Relaxed structures from a DFT study of Co substituting for Si at the coincidence interface of Si-terminated CoSi2(111) with Ru(0001)

They can include metastable forms and reference structures, such as a clean host or a free molecule. Learned potentials proposed many of the starting structures, and made any amorphous part.

A slab (Co36Ru52Si69), relaxed in r2SCAN with the first 34 atoms held:
157
Lattice="9.3964 3.255 0 -7.5171 6.51 0 0 0 34.78" pbc="T T F"
Ru 3.912 2.855 12.574
Ru 2.38 4.944 12.574
Ru 4.955 5.226 12.574
Ru -1.651 2.217 12.725
Ru 1.214 2.445 12.683
Ru 6.659 3.095 12.683
Ru -4.788 6.826 12.725
Ru 0.772 7.237 12.725
Ru 3.374 7.486 12.683
Ru -3.25 4.467 12.837
Ru -0.377 4.727 12.837
Ru -2.039 7.086 12.837
Ru 9.387 3.257 13.3
Si -0.111 2.362 14.631
Si -5.432 5.419 14.631
Si -1.889 5.427 14.641
Si -0.124 8.499 14.631
Si 3.792 1.951 14.658
Si 1.656 5.5 14.658
Si 5.798 5.575 14.658
Co 3.749 4.342 14.96
Co 1.771 1.116 15.12
Co 7.531 4.242 15.12
Co 1.944 7.668 15.12
Co -3.706 4.341 15.526
Co -0.04 4.396 15.526
Co -1.921 7.544 15.526
Si 1.897 3.27 16.08
Si 5.603 3.274 16.08
Si 9.387 3.257 16.092
Si 3.747 6.482 16.08
Si -1.857 3.215 16.226
Si -3.821 6.505 16.226
Si 0.011 6.56 16.226
Ru 1.298 0.908 6.505
Ru -3.038 2.942 6.517
Ru -0.306 3.17 6.52
Ru 2.449 3.412 6.504
Ru 5.206 3.676 6.503
Ru 7.95 3.931 6.504
Ru -4.63 5.183 6.52
Ru -1.886 5.424 6.523
Ru 0.841 5.671 6.517
Ru 3.6 5.933 6.504
Ru -3.463 7.665 6.517
Ru -0.722 7.923 6.518
Ru 2.006 8.181 6.504
Ru -1.592 2.255 8.539
Ru 1.123 2.482 8.517
Ru 3.912 2.736 8.513
Ru 6.674 2.993 8.517
Ru 9.388 3.256 8.533
Ru 2.28 5.003 8.514
Ru 5.059 5.282 8.514
Ru -4.779 6.754 8.539
Ru 0.709 7.266 8.539
Ru 3.455 7.546 8.518
Ru -3.184 4.534 8.562
Ru -0.466 4.75 8.562
Ru -2.012 6.995 8.561
Ru 2.43 3.394 10.542
Ru 5.231 3.674 10.542
Ru 3.588 5.96 10.542
Ru -3.04 2.961 10.634
Ru 0.824 5.664 10.634
Ru -3.447 7.659 10.634
Ru 1.267 0.893 10.66
Ru -0.296 3.168 10.681
Ru 7.978 3.916 10.661
Ru -4.642 5.178 10.681
Ru -1.888 5.429 10.722
Ru -0.728 7.937 10.682
Ru 2.003 8.217 10.661
Si 3.749 4.342 17.511
Si 1.848 1.094 17.564
Si 7.511 4.317 17.562
Si 1.889 7.608 17.561
Si -3.765 4.335 17.753
Si -0.007 4.343 17.753
Si -1.89 7.595 17.757
Co 1.915 3.24 18.364
Co 5.618 3.305 18.364
Co 9.383 3.251 18.361
Co 3.713 6.477 18.365
Co -1.883 3.21 18.474
Co -3.808 6.526 18.471
Co 0.027 6.537 18.475
Si 0.026 2.153 19.178
Si 3.768 2.192 19.196
Si -5.679 5.4 19.181
Si -1.889 5.425 19.223
Si 1.88 5.396 19.201
Si 5.599 5.431 19.202
Si -0.02 8.718 19.193
Si 1.892 3.241 20.695
Si 5.634 3.265 20.695
Si 3.742 6.51 20.697
Si 1.858 9.753 20.692
Si -1.885 3.261 20.76
Si -3.772 6.503 20.752
Si -0.003 6.507 20.761
Co 0.01 2.154 21.47
Co 3.779 2.163 21.486
Co -5.66 5.42 21.482
Co -1.892 5.443 21.524
Co 1.881 5.407 21.497
Co 5.617 5.426 21.493
Co -0.025 8.678 21.504
Si 1.874 1.075 22.245
Si -3.777 4.336 22.248
Si -0.006 4.328 22.226
Si 7.51 4.343 22.232
Si 1.866 7.587 22.236
Si 3.756 4.342 22.256
Si -1.877 7.594 22.336
Si 3.763 2.174 23.704
Si 0.02 2.159 23.771
Si -5.647 5.436 23.788
Si -1.915 5.44 23.809
Si 1.877 5.421 23.794
Si 5.627 5.399 23.794
Si -0.007 8.666 23.802
Co -3.787 4.304 24.546
Co -0.047 4.344 24.512
Co 7.549 4.343 24.527
Co 1.882 7.59 24.539
Co 1.925 1.099 24.57
Co 3.755 4.302 24.582
Co -1.912 7.613 24.708
Si -1.898 3.238 25.328
Si 1.772 3.312 25.289
Si 5.712 3.286 25.306
Si -3.745 6.419 25.328
Si -7.493 6.51 25.327
Si 0.001 6.503 25.284
Si 3.741 6.494 25.343
Co 3.675 2.218 26.032
Si 7.512 4.283 26.847
Si -0.074 4.354 26.829
Si 1.841 7.601 26.841
Si 1.851 1.071 26.91
Si -3.774 4.333 26.862
Si 3.736 4.413 26.911
Co 5.588 3.075 27.532
Co -0.208 6.6 27.521
Co -1.922 3.181 27.619
Co 1.853 3.299 27.562
Co -7.476 6.502 27.633
Co 3.723 6.537 27.644
Co -3.616 6.628 27.556
Si -0.02 2.184 28.239
Si 5.626 5.29 28.238
Si 1.711 5.505 28.21
Si -1.929 5.311 28.258
Si -5.509 5.494 28.258
Si 0.041 8.734 28.255
Si 3.67 2.222 28.439
